Relaxed structures: Pm-3m MgAu(110) on P43212 Y2Ge2O7(101)

6 cells of MgAu(110) on 1 of Y2Ge2O7(101), with [001] along [010]; the film is strained by +4.5% and +2.3% in the plane and −2.9% along its normal. The learned potential PET-MAD placed the film on the substrate, for up to three pairs of terminations. DFT then relaxed up to 6 Å on each side of the interface, with the rest of the substrate held and the rest of the film rigid, and the same atoms of each slab alone.

The interface (30 Au, 32 Ge, 30 Mg, 112 O and 32 Y atoms), relaxed in r2SCAN+rVV10:
236
Lattice="6.7994 0 0 0 14.1234 0 0 0 48" pbc="T T F"
O 1.299 0.861 6.529
O 6.768 3.418 6.701
O 2.406 5.113 7.2
Y 1.887 2.928 7.409
Ge 0.976 14.079 7.935
O 1.179 12.294 7.955
Ge 5.807 3.835 8.051
O 5.418 5.524 8.224
O 4.41 2.748 8.292
O 6.113 9.876 8.401
Ge 2.733 6.063 8.556
O 2.206 0.86 8.943
O 6.398 0.31 8.99
O 3.642 7.519 8.983
Ge 0.587 10.986 9.026
Y 5.89 7.494 9.072
O 0.324 3.405 9.374
O 1.227 6.745 9.393
Y 4.346 0.94 9.463
O 2.123 10.243 9.475
Y 4.312 10.895 9.502
O 2.994 4.734 9.831
O 6.319 11.672 10.255
Y 0.964 1.578 10.715
O 3.844 12.744 10.691
O 5.551 6.183 10.833
Y 0.751 5.111 10.944
Y 2.314 8.382 10.852
O 0.143 8.705 11.032
O 4.356 9.403 11.026
Ge 4.121 5.256 11.096
O 3.147 1.777 11.196
O 5.656 1.132 11.5
O 2.912 6.292 11.84
O 1.266 13.7 11.754
O 4.804 3.92 12.019
Ge 5.75 9.303 12.143
Ge 2.733 12.839 12.115
Y 5.974 12.91 12.098
Ge 4.444 2.196 12.245
O 0.965 3.321 12.211
O 2.056 11.279 12.644
O 0.526 6.104 12.897
O 5.827 10.84 12.989
O 2.427 8.662 13.164
O 3.926 13.399 13.257
O 5.456 8.223 13.509
O 4.372 2.032 13.949
Ge 1.04 3.241 13.939
Y 2.554 6.589 14.017
Ge 6.121 6.661 14.021
Ge 2.36 10.183 14.005
O 1.344 1.505 14.134
O 4.652 5.815 14.409
O 6.371 13.226 14.36
O 2.303 4.299 14.621
O 6.585 3.775 15.02
O 3.614 10.809 15.035
Ge 0.678 0.235 15.178
Y 4.245 0.2 15.241
Y 5.798 11.09 15.245
O 1.097 10.191 15.263
Y 4.401 3.802 15.37
O 0.428 6.744 15.416
O 2.148 13.577 15.684
O 2.873 7.768 15.861
O 6.273 0.885 16.252
O 5.547 9.198 16.429
O 3.828 1.908 16.697
Y 1.001 4.851 16.743
O 4.497 12.585 16.85
Ge 4.078 8.417 16.935
Y 0.845 8.452 16.872
Y 2.398 11.686 16.868
O 3.186 4.878 17.093
O 0.214 11.966 17.078
O 5.702 4.354 17.492
O 1.252 2.837 17.704
O 2.971 9.55 17.753
O 4.743 7.148 17.979
Ge 2.722 1.991 18.092
Y 5.954 2.063 18.096
Ge 5.76 12.592 18.108
Ge 4.439 5.411 18.174
O 0.973 6.621 18.164
O 2.056 0.429 18.604
O 0.526 9.377 18.856
O 5.827 14.114 18.949
O 2.427 11.936 19.123
O 3.926 2.549 19.216
O 5.456 11.497 19.469
O 4.372 5.305 19.908
Ge 1.04 6.515 19.899
Y 2.554 9.863 19.976
Ge 6.121 9.934 19.98
Ge 2.36 13.457 19.965
O 1.344 4.778 20.093
O 6.371 2.376 20.319
O 4.652 9.089 20.368
O 2.303 7.572 20.581
O 6.585 7.048 20.98
O 3.614 14.083 20.995
Ge 0.678 3.509 21.138
Y 5.798 0.24 21.205
Y 4.245 3.474 21.2
O 1.097 13.464 21.223
Y 4.401 7.075 21.329
O 0.428 10.018 21.375
O 2.148 2.727 21.643
O 2.873 11.041 21.821
O 6.273 4.158 22.211
O 5.547 12.472 22.389
O 3.828 5.182 22.657
Y 1.001 8.124 22.703
Y 2.398 0.836 22.827
O 4.497 1.735 22.809
Y 0.845 11.726 22.832
Ge 4.078 11.691 22.895
O 0.214 1.117 23.037
O 3.186 8.151 23.052
O 5.702 7.627 23.452
O 1.252 6.111 23.664
O 2.971 12.824 23.713
O 4.743 10.421 23.939
Ge 5.76 1.742 24.067
Ge 2.722 5.265 24.052
Y 5.954 5.337 24.056
Ge 4.439 8.685 24.133
O 0.973 9.894 24.124
O 2.056 3.702 24.563
O 0.526 12.651 24.816
O 5.827 3.263 24.909
O 2.427 1.086 25.083
O 3.926 5.822 25.176
O 5.454 0.642 25.436
O 4.35 8.563 25.849
Ge 1.078 9.733 25.822
Ge 2.329 2.614 25.949
O 1.399 8.011 26.039
Y 2.591 13.193 25.952
Ge 6.149 13.228 25.962
O 6.398 5.639 26.291
O 4.675 12.388 26.366
O 2.299 10.821 26.523
O 6.593 10.309 26.832
O 0.926 2.453 27.017
O 3.561 3.165 27.014
Ge 0.645 6.809 27.108
Y 5.737 3.552 27.174
Y 4.207 6.712 27.158
Y 4.407 10.32 27.218
O 0.448 13.322 27.405
O 2.836 0.324 27.818
O 2.066 6.058 27.782
O 6.185 7.572 28.024
O 5.535 1.786 28.524
O 3.803 8.472 28.526
Y 0.971 11.257 28.5
Y 0.868 1.095 28.713
O 4.573 5.018 28.708
Ge 4.028 1.008 28.893
O 3.09 11.565 28.932
O 0.271 4.109 29.214
O 5.676 10.924 29.233
Y 2.42 4.611 29.457
O 1.166 9.206 29.457
O 4.855 13.739 29.662
O 2.866 2.008 29.842
Ge 2.654 8.382 29.889
Ge 4.453 12.048 29.889
Y 5.832 8.535 29.964
Ge 5.674 4.773 30.191
O 2.602 6.72 30.479
O 6.136 6.476 30.626
O 3.706 9.312 30.939
O 4.506 11.808 31.602
Mg 2.857 1.79 31.898
Au 1.042 13.748 32.216
Mg 3.066 10.682 32.306
Au 4.539 4.087 32.385
Mg 2.967 6.596 32.436
Mg 6.522 2.076 32.475
Mg 6.504 6.401 32.543
Au 1.54 4.142 32.62
Mg 6.247 11.4 32.557
Au 4.904 14.105 32.622
Au 0.966 8.974 32.723
Au 4.971 8.725 33.011
Au 1.464 11.368 34.532
Au 4.612 1.933 34.615
Mg 2.994 13.653 34.589
Au 1.385 1.863 34.739
Mg 6.386 4.17 34.737
Au 4.701 6.446 34.7
Au 1.347 6.458 34.739
Mg 3.09 4.198 34.795
Mg 2.94 8.846 34.808
Au 4.658 11.22 34.838
Mg 6.481 13.636 34.78
Mg 6.488 8.927 35.008
Mg 3.026 1.843 36.99
Mg 6.425 1.843 36.99
Au 1.326 4.197 36.99
Au 4.725 4.197 36.99
Mg 3.026 6.551 36.99
Mg 6.425 6.551 36.99
Au 1.326 8.905 36.99
Au 4.725 8.905 36.99
Mg 3.026 11.259 36.99
Mg 6.425 11.259 36.99
Au 1.326 13.613 36.99
Au 4.725 13.613 36.99
Au 1.321 1.84 39.216
Au 4.721 1.84 39.216
Mg 3.025 4.197 39.214
Mg 6.425 4.197 39.214
Au 1.321 6.548 39.216
Au 4.721 6.548 39.216
Mg 3.025 8.905 39.214
Mg 6.425 8.905 39.214
Au 1.321 11.256 39.216
Au 4.721 11.256 39.216
Mg 3.025 13.613 39.214
Mg 6.425 13.613 39.214
Au 1.327 4.192 41.335
Au 4.727 4.192 41.335
Au 1.327 8.9 41.335
Au 4.727 8.9 41.335
Au 1.327 13.608 41.335
Au 4.727 13.608 41.335
Mg 3.025 1.842 41.475
Mg 6.424 1.842 41.475
Mg 3.025 6.55 41.475
Mg 6.424 6.55 41.475
Mg 3.025 11.258 41.475
Mg 6.424 11.258 41.475

The slab of P43212 Y2Ge2O7(101) alone (32 Ge, 112 O and 32 Y atoms), relaxed in r2SCAN+rVV10:
176
Lattice="6.7994 0 0 0 14.1234 0 0 0 38.4" pbc="T T F"
O 1.299 0.861 6.702
O 6.768 3.418 6.874
O 2.406 5.113 7.373
Y 1.887 2.928 7.582
O 1.179 12.294 8.128
Ge 0.976 14.079 8.108
Ge 5.807 3.835 8.224
O 5.418 5.524 8.397
O 4.41 2.748 8.465
O 6.113 9.876 8.574
Ge 2.733 6.063 8.73
O 2.206 0.86 9.116
O 6.398 0.31 9.163
O 3.642 7.519 9.156
Y 5.89 7.494 9.245
Ge 0.587 10.986 9.199
O 0.324 3.405 9.547
Y 4.346 0.94 9.636
O 1.227 6.745 9.566
O 2.123 10.243 9.648
Y 4.312 10.895 9.675
O 2.994 4.734 10.004
O 6.319 11.672 10.428
Y 0.964 1.578 10.888
O 3.844 12.744 10.864
O 5.551 6.183 11.007
Y 2.314 8.382 11.025
Y 0.751 5.111 11.117
O 0.143 8.705 11.205
O 4.356 9.403 11.199
Ge 4.121 5.256 11.269
O 3.147 1.777 11.369
O 5.656 1.132 11.674
O 1.266 13.7 11.927
O 2.912 6.292 12.014
O 4.804 3.92 12.192
Ge 5.75 9.303 12.316
Ge 2.733 12.839 12.289
Y 5.974 12.91 12.271
Ge 4.444 2.196 12.419
O 0.965 3.321 12.384
O 2.056 11.279 12.817
O 0.526 6.104 13.07
O 5.827 10.84 13.163
O 2.427 8.662 13.337
O 3.926 13.399 13.43
O 5.456 8.223 13.682
O 4.372 2.032 14.122
Ge 1.04 3.241 14.113
Y 2.554 6.589 14.19
Ge 6.121 6.661 14.194
Ge 2.36 10.183 14.178
O 1.344 1.505 14.307
O 6.371 13.226 14.533
O 4.652 5.815 14.582
O 2.303 4.299 14.794
O 6.585 3.775 15.194
O 3.614 10.809 15.209
Ge 0.678 0.235 15.351
Y 4.245 0.2 15.414
O 1.097 10.191 15.436
Y 5.798 11.09 15.418
Y 4.401 3.802 15.543
O 0.428 6.744 15.589
O 2.148 13.577 15.857
O 2.873 7.768 16.035
O 6.273 0.885 16.425
O 5.547 9.198 16.602
O 3.828 1.908 16.87
Y 1.001 4.851 16.916
Y 0.845 8.452 17.045
Y 2.398 11.686 17.041
O 4.497 12.585 17.023
Ge 4.078 8.417 17.108
O 3.186 4.878 17.266
O 0.214 11.966 17.251
O 5.702 4.354 17.665
O 1.252 2.837 17.877
O 2.971 9.55 17.927
O 4.743 7.148 18.152
Ge 2.722 1.991 18.265
Y 5.954 2.063 18.27
Ge 4.439 5.411 18.347
O 0.973 6.621 18.337
Ge 5.76 12.592 18.281
O 2.056 0.429 18.777
O 0.526 9.377 19.029
O 5.827 14.114 19.122
O 2.427 11.936 19.297
O 3.926 2.549 19.39
O 5.456 11.497 19.642
O 4.372 5.305 20.082
Ge 1.04 6.515 20.072
Y 2.554 9.863 20.149
Ge 2.36 13.457 20.138
Ge 6.121 9.934 20.154
O 1.344 4.778 20.267
O 6.371 2.376 20.492
O 4.652 9.089 20.542
O 2.303 7.572 20.754
O 6.585 7.048 21.153
O 3.614 14.083 21.168
Ge 0.678 3.509 21.311
Y 5.798 0.24 21.378
Y 4.245 3.474 21.374
O 1.097 13.464 21.396
Y 4.401 7.075 21.502
O 0.428 10.018 21.549
O 2.148 2.727 21.816
O 2.873 11.041 21.994
O 6.273 4.158 22.384
O 5.547 12.472 22.562
O 3.828 5.182 22.83
Y 1.001 8.124 22.876
Y 2.398 0.836 23
O 4.497 1.735 22.983
Y 0.845 11.726 23.005
Ge 4.078 11.691 23.068
O 0.214 1.117 23.21
O 3.186 8.151 23.225
O 5.702 7.627 23.625
O 1.252 6.111 23.837
O 2.971 12.824 23.886
O 4.743 10.421 24.112
Ge 5.76 1.742 24.241
Ge 2.722 5.265 24.225
Y 5.954 5.337 24.229
Ge 4.439 8.685 24.306
O 0.973 9.894 24.297
O 2.056 3.702 24.736
O 0.526 12.651 24.989
O 5.827 3.263 25.082
O 2.427 1.086 25.256
O 3.926 5.822 25.349
O 5.486 0.657 25.628
O 4.371 8.602 26.035
Ge 1.058 9.723 25.998
Ge 2.346 2.623 26.101
Y 2.575 13.143 26.147
Ge 6.139 13.211 26.136
O 1.426 8.004 26.256
O 6.306 5.636 26.4
O 4.668 12.353 26.489
O 2.27 10.789 26.739
O 6.56 10.145 27.048
O 0.959 2.531 27.223
O 3.543 3.214 27.209
Ge 0.716 6.662 27.151
Y 4.125 6.816 27.299
Y 5.708 3.541 27.383
O 2.14 5.717 27.389
Y 4.38 10.355 27.515
O 0.455 13.307 27.556
O 2.918 0.244 27.989
O 6.389 7.187 28.412
Y 0.914 1.036 28.748
O 5.521 1.685 28.763
O 4.615 5.178 28.842
Y 0.959 10.989 28.775
O 3.72 8.525 28.855
Ge 3.986 0.94 29.21
O 0.239 4.413 29.248
Y 2.483 4.412 29.156
O 3.007 11.605 29.248
O 5.62 11.09 29.28
Ge 6.115 5.855 29.682
O 2.716 2.053 29.823
O 1.019 9.177 29.95
O 2.041 6.406 29.987
Ge 2.416 8.091 30.179
Ge 4.384 11.972 30.296
O 4.575 13.752 30.28
Y 5.29 8.99 30.833
O 5.815 6.802 31.043
O 3.383 8.492 31.532
O 4.714 11.055 31.691

The strained slab of Pm-3m MgAu(110) alone (30 Au and 30 Mg atoms), relaxed in r2SCAN+rVV10:
60
Lattice="6.7994 0 0 0 14.1234 0 0 0 22.4" pbc="T T F"
Mg 3.014 1.877 6.701
Mg 6.414 1.877 6.701
Mg 3.014 6.585 6.701
Mg 6.414 6.585 6.701
Mg 3.014 11.293 6.701
Mg 6.414 11.293 6.701
Au 1.314 4.231 6.857
Au 4.714 4.231 6.857
Au 1.314 8.938 6.857
Au 4.714 8.938 6.857
Au 1.314 13.646 6.857
Au 4.714 13.646 6.857
Au 1.314 1.877 8.968
Au 4.714 1.877 8.968
Mg 3.014 4.231 8.995
Mg 6.414 4.231 8.995
Au 1.314 6.585 8.968
Au 4.714 6.585 8.968
Mg 3.014 8.939 8.995
Mg 6.414 8.939 8.995
Au 1.314 11.293 8.968
Au 4.714 11.293 8.968
Mg 3.014 13.647 8.995
Mg 6.414 13.647 8.995
Mg 3.014 1.877 11.201
Mg 6.414 1.877 11.201
Au 1.315 4.231 11.201
Au 4.714 4.231 11.201
Mg 3.014 6.585 11.201
Mg 6.414 6.585 11.201
Au 1.315 8.939 11.201
Au 4.714 8.939 11.201
Mg 3.014 11.293 11.201
Mg 6.414 11.293 11.201
Au 1.315 13.646 11.201
Au 4.714 13.646 11.201
Au 1.31 1.873 13.427
Au 4.71 1.873 13.427
Mg 3.014 4.231 13.425
Mg 6.414 4.231 13.425
Au 1.31 6.581 13.427
Au 4.71 6.581 13.427
Mg 3.014 8.939 13.425
Mg 6.414 8.939 13.425
Au 1.31 11.289 13.427
Au 4.71 11.289 13.427
Mg 3.014 13.647 13.425
Mg 6.414 13.647 13.425
Au 1.316 4.226 15.546
Au 4.716 4.226 15.546
Au 1.316 8.934 15.546
Au 4.716 8.934 15.546
Au 1.316 13.641 15.546
Au 4.716 13.641 15.546
Mg 3.013 1.876 15.686
Mg 6.413 1.876 15.686
Mg 3.013 6.584 15.686
Mg 6.413 6.584 15.686
Mg 3.013 11.291 15.686
Mg 6.413 11.291 15.686

The interface (30 Au, 32 Ge, 30 Mg, 112 O and 32 Y atoms), relaxed in r2SCAN+rVV10:
236
Lattice="6.7994 0 0 0 14.1234 0 0 0 48" pbc="T T F"
O 2.421 1.468 6.751
O 5.417 2.3 7.028
Ge 3.869 1.827 7.648
O 4.048 9.104 7.557
O 4.737 5.923 7.719
Y 0.646 2.304 7.766
O 0.584 5.017 7.947
O 3.194 12.303 7.985
Y 2.759 5.39 8.083
O 1.237 10.035 8.443
Y 1.169 12.264 8.367
O 5.82 11.901 8.498
O 3.064 3.197 8.582
Ge 2.811 9.293 8.732
O 4.403 0.583 8.844
Ge 6.076 5.863 8.791
Y 5.764 9.572 8.833
O 0.821 0.243 8.975
Ge 4.454 12.935 8.955
O 2.321 7.612 9.219
O 6.211 7.47 9.586
O 0.511 2.727 9.854
O 3.81 9.962 10.038
O 2.461 5.296 10.19
O 5.648 4.997 10.325
Ge 0.949 0.079 10.702
O 1.187 12.366 10.74
O 4.352 12.832 10.722
Y 2.582 3.229 10.837
Ge 2.408 6.887 10.846
Ge 6.121 3.414 10.914
O 6.333 9.947 11.108
O 4.663 2.555 11.284
O 2.269 0.984 11.444
O 3.664 7.562 11.805
O 6.549 0.476 11.861
Y 5.854 7.772 11.931
Ge 0.654 11.067 11.938
Y 4.252 11.009 11.983
O 1.148 6.968 12.081
Y 4.371 0.48 12.153
O 0.43 3.453 12.291
O 2.148 10.304 12.472
O 2.873 4.494 12.65
O 6.273 11.735 13.04
O 5.547 5.925 13.218
Y 1.001 1.577 13.532
O 3.828 12.758 13.486
O 4.497 9.311 13.638
Ge 4.078 5.144 13.723
Y 0.845 5.179 13.661
Y 2.398 8.413 13.656
O 3.186 1.604 13.881
O 0.214 8.693 13.866
O 5.702 1.08 14.281
O 2.971 6.277 14.542
O 1.252 13.687 14.493
O 4.743 3.874 14.768
Ge 5.76 9.319 14.896
Ge 2.722 12.841 14.881
Y 5.954 12.913 14.885
Ge 4.439 2.138 14.962
O 0.973 3.347 14.953
O 2.056 11.279 15.392
O 0.526 6.104 15.645
O 5.827 10.84 15.738
O 2.427 8.662 15.912
O 3.926 13.399 16.005
O 5.456 8.223 16.258
O 4.372 2.032 16.697
Ge 1.04 3.241 16.688
Y 2.554 6.589 16.765
Ge 6.121 6.661 16.769
Ge 2.36 10.183 16.753
O 1.344 1.505 16.882
O 6.371 13.226 17.108
O 4.652 5.815 17.157
O 2.303 4.299 17.369
O 6.585 3.775 17.768
O 3.614 10.809 17.783
Ge 0.678 0.235 17.926
Y 4.245 0.2 17.989
O 1.097 10.191 18.011
Y 5.798 11.09 17.993
Y 4.401 3.802 18.118
O 0.428 6.744 18.164
O 2.148 13.577 18.432
O 2.873 7.768 18.609
O 6.273 0.885 19
O 5.547 9.198 19.177
O 3.828 1.908 19.445
Y 1.001 4.851 19.491
Y 0.845 8.452 19.62
Y 2.398 11.686 19.616
O 4.497 12.585 19.598
Ge 4.078 8.417 19.683
O 3.186 4.878 19.841
O 0.214 11.966 19.826
O 5.702 4.354 20.24
O 1.252 2.837 20.452
O 2.971 9.55 20.502
O 4.743 7.148 20.727
Ge 2.722 1.991 20.84
Y 5.954 2.063 20.845
Ge 4.439 5.411 20.922
O 0.973 6.621 20.912
Ge 5.76 12.592 20.856
O 2.056 0.429 21.352
O 0.526 9.377 21.604
O 5.827 14.114 21.697
O 2.427 11.936 21.872
O 3.926 2.549 21.965
O 5.456 11.497 22.217
Ge 1.04 6.515 22.647
O 4.372 5.305 22.657
Y 2.554 9.863 22.724
Ge 6.121 9.934 22.729
Ge 2.36 13.457 22.713
O 1.344 4.778 22.842
O 6.371 2.376 23.067
O 4.652 9.089 23.116
O 2.303 7.572 23.329
O 6.585 7.048 23.728
O 3.614 14.083 23.743
Ge 0.678 3.509 23.886
Y 4.245 3.474 23.949
Y 5.798 0.24 23.953
O 1.097 13.464 23.971
Y 4.401 7.075 24.077
O 0.428 10.018 24.124
O 2.148 2.727 24.391
O 2.873 11.041 24.569
O 6.273 4.158 24.959
O 5.516 12.463 25.16
O 3.821 5.15 25.413
Y 0.956 8.124 25.489
O 4.565 1.667 25.614
Y 0.833 11.802 25.576
Y 2.467 0.861 25.706
O 3.131 8.128 25.7
Ge 4.053 11.678 25.667
O 0.28 1.053 25.825
O 5.613 7.62 26.181
O 1.224 5.963 26.369
O 2.997 12.831 26.526
Y 5.876 5.365 26.749
O 1.147 9.995 26.695
Ge 2.663 5.088 26.76
Ge 4.317 8.665 26.823
O 4.696 10.397 26.753
Ge 5.84 1.662 26.866
O 2.283 3.469 27.367
O 5.907 3.283 27.508
O 0.524 12.719 27.624
O 3.792 5.661 27.959
O 2.715 1.021 28.093
O 0.827 8.134 28.349
O 5.774 0.795 28.42
Ge 1.134 9.918 28.434
O 3.995 8.406 28.503
Y 2.576 13.034 28.799
Ge 2.698 2.578 28.9
O 6.365 5.664 28.983
O 2.568 10.776 28.974
Ge 6.307 13.255 28.956
O 6.605 10.545 29.297
Y 6.203 3.477 29.635
O 4.772 12.582 29.594
Ge 0.202 7.158 29.687
Y 4.601 10.177 29.747
Y 3.755 6.626 29.84
O 4.064 3.094 29.867
O 1.398 2.823 30.051
O 0.799 13.32 30.159
O 5.58 7.853 30.505
O 1.678 7.077 30.616
Mg 4.733 12.716 31.948
Mg 4.327 2.993 31.986
Mg 1.209 12.738 32.042
Mg 1.352 3.001 32.142
Au 6.178 5.006 32.321
Au 6.184 0.983 32.428
Mg 1.618 8.054 32.352
Au 3.301 10.294 32.407
Au 3.053 0.673 32.472
Mg 5.032 7.93 32.467
Au 6.425 10.427 32.526
Au 3.312 5.5 32.598
Au 3.121 12.565 34.438
Au 6.418 12.706 34.416
Au 3.058 3.197 34.482
Mg 1.325 5.521 34.489
Au 6.656 7.933 34.529
Mg 1.336 0.824 34.554
Mg 4.725 0.857 34.648
Au 6.454 3.153 34.58
Au 3.129 7.89 34.579
Mg 1.428 10.333 34.564
Mg 4.868 5.586 34.704
Mg 4.812 10.264 34.668
Au 3.099 0.872 36.789
Au 6.499 0.872 36.789
Mg 1.399 3.226 36.789
Mg 4.799 3.226 36.789
Au 3.099 5.58 36.789
Au 6.499 5.58 36.789
Mg 1.399 7.934 36.789
Mg 4.799 7.934 36.789
Au 3.099 10.288 36.789
Au 6.499 10.288 36.789
Mg 1.399 12.642 36.789
Mg 4.799 12.642 36.789
Mg 1.399 0.872 39.013
Mg 4.799 0.872 39.013
Au 3.095 3.223 39.015
Au 6.494 3.223 39.015
Mg 1.399 5.58 39.013
Mg 4.799 5.58 39.013
Au 3.095 7.93 39.015
Au 6.494 7.93 39.015
Mg 1.399 10.288 39.013
Mg 4.799 10.288 39.013
Au 3.095 12.638 39.015
Au 6.494 12.638 39.015
Au 3.101 0.867 41.135
Au 6.5 0.867 41.135
Au 3.101 5.575 41.135
Au 6.5 5.575 41.135
Au 3.101 10.283 41.135
Au 6.5 10.283 41.135
Mg 1.398 3.225 41.275
Mg 4.798 3.225 41.275
Mg 1.398 7.933 41.275
Mg 4.798 7.933 41.275
Mg 1.398 12.641 41.275
Mg 4.798 12.641 41.275

The slab of P43212 Y2Ge2O7(101) alone (32 Ge, 112 O and 32 Y atoms), relaxed in r2SCAN+rVV10:
176
Lattice="6.7994 0 0 0 14.1234 0 0 0 38.4" pbc="T T F"
O 2.421 1.468 7.139
O 5.417 2.3 7.415
O 4.048 9.104 7.944
Ge 3.869 1.827 8.036
O 4.737 5.923 8.107
Y 0.646 2.304 8.154
O 0.584 5.017 8.334
O 3.194 12.303 8.373
Y 2.759 5.39 8.47
O 1.237 10.035 8.831
Y 1.169 12.264 8.754
O 5.82 11.901 8.886
O 3.064 3.197 8.97
Ge 2.811 9.293 9.12
O 4.403 0.583 9.231
Ge 6.076 5.863 9.179
Y 5.764 9.572 9.22
Ge 4.454 12.935 9.343
O 0.821 0.243 9.362
O 2.321 7.612 9.607
O 6.211 7.47 9.974
O 0.511 2.727 10.241
O 3.81 9.962 10.426
O 2.461 5.296 10.578
O 5.648 4.997 10.713
Ge 0.949 0.079 11.089
O 1.187 12.366 11.128
O 4.352 12.832 11.109
Y 2.582 3.229 11.225
Ge 2.408 6.887 11.234
Ge 6.121 3.414 11.301
O 6.333 9.947 11.495
O 4.663 2.555 11.672
O 2.269 0.984 11.832
O 6.549 0.476 12.248
O 3.664 7.562 12.192
Y 5.854 7.772 12.319
Ge 0.654 11.067 12.326
Y 4.252 11.009 12.37
Y 4.371 0.48 12.54
O 1.148 6.968 12.469
O 0.43 3.453 12.678
O 2.148 10.304 12.86
O 2.873 4.494 13.038
O 6.273 11.735 13.428
O 5.547 5.925 13.605
Y 1.001 1.577 13.92
O 3.828 12.758 13.873
Y 0.845 5.179 14.048
Y 2.398 8.413 14.044
O 4.497 9.311 14.026
Ge 4.078 5.144 14.111
O 3.186 1.604 14.269
O 0.214 8.693 14.254
O 5.702 1.08 14.668
O 2.971 6.277 14.93
O 1.252 13.687 14.88
O 4.743 3.874 15.155
Ge 4.439 2.138 15.35
O 0.973 3.347 15.34
Ge 5.76 9.319 15.284
Ge 2.722 12.841 15.268
Y 5.954 12.913 15.273
O 2.056 11.279 15.78
O 0.526 6.104 16.032
O 5.827 10.84 16.125
O 2.427 8.662 16.3
O 3.926 13.399 16.393
O 5.456 8.223 16.645
O 4.372 2.032 17.085
Ge 1.04 3.241 17.075
Ge 2.36 10.183 17.141
Y 2.554 6.589 17.152
Ge 6.121 6.661 17.157
O 1.344 1.505 17.27
O 4.652 5.815 17.545
O 6.371 13.226 17.495
O 2.303 4.299 17.757
O 6.585 3.775 18.156
O 3.614 10.809 18.171
Ge 0.678 0.235 18.314
Y 4.245 0.2 18.377
O 1.097 10.191 18.399
Y 5.798 11.09 18.381
Y 4.401 3.802 18.505
O 0.428 6.744 18.552
O 2.148 13.577 18.819
O 2.873 7.768 18.997
O 6.273 0.885 19.387
O 5.547 9.198 19.565
O 3.828 1.908 19.833
Y 1.001 4.851 19.879
Y 0.845 8.452 20.008
Y 2.398 11.686 20.003
O 4.497 12.585 19.985
Ge 4.078 8.417 20.071
O 3.186 4.878 20.228
O 0.214 11.966 20.213
O 5.702 4.354 20.628
O 1.252 2.837 20.84
O 2.971 9.55 20.889
O 4.743 7.148 21.115
Ge 2.722 1.991 21.228
Y 5.954 2.063 21.232
Ge 5.76 12.592 21.244
Ge 4.439 5.411 21.309
O 0.973 6.621 21.3
O 2.056 0.429 21.739
O 0.526 9.377 21.992
O 5.827 14.114 22.085
O 2.427 11.936 22.259
O 3.926 2.549 22.352
O 5.456 11.497 22.605
O 4.372 5.305 23.044
Ge 1.04 6.515 23.035
Y 2.554 9.863 23.112
Ge 6.121 9.934 23.116
Ge 2.36 13.457 23.1
O 1.344 4.778 23.229
O 6.371 2.376 23.455
O 4.652 9.089 23.504
O 2.303 7.572 23.716
O 6.585 7.048 24.116
O 3.614 14.083 24.131
Y 5.798 0.24 24.341
Ge 0.678 3.509 24.273
Y 4.245 3.474 24.336
O 1.097 13.464 24.359
Y 4.401 7.075 24.465
O 0.428 10.018 24.511
O 2.148 2.727 24.779
O 2.873 11.041 24.957
O 6.273 4.158 25.347
O 5.479 12.418 25.595
O 3.827 5.196 25.707
Y 0.966 8.169 25.842
O 4.548 1.678 25.917
Y 0.812 11.766 26.014
Y 2.452 0.866 26.054
Ge 4.003 11.67 26.116
O 0.261 1.065 26.195
O 3.141 8.153 26.151
O 5.661 7.669 26.57
O 1.255 6.089 26.716
O 2.877 12.81 26.91
Ge 2.716 5.236 27.08
Ge 5.804 1.746 27.155
Y 5.977 5.41 27.157
Ge 4.328 8.552 27.323
O 0.941 9.941 27.26
O 4.522 10.384 27.32
O 2.261 3.643 27.653
O 5.88 3.338 27.814
O 0.372 12.795 27.963
O 3.904 5.922 28.146
O 2.787 1.163 28.405
O 5.698 1.011 28.776
Ge 1.007 9.832 29.021
O 0.949 8.06 29.138
O 4.2 8.384 29.051
Ge 2.66 2.771 29.185
Y 2.324 13.189 29.165
Ge 6.168 13.444 29.268
O 6.45 5.431 29.414
O 2.365 10.862 29.505
O 4.591 12.706 29.566
Y 4.499 10.472 29.719
Y 6.137 3.227 29.922
O 3.964 3.614 30.031
O 6.536 10.469 29.97
Y 4.036 6.319 30.24
O 1.323 2.723 30.255
Ge 0.45 6.808 30.338
O 0.604 13.637 30.45
O 2.004 6.354 30.952
O 5.812 7.157 31.259
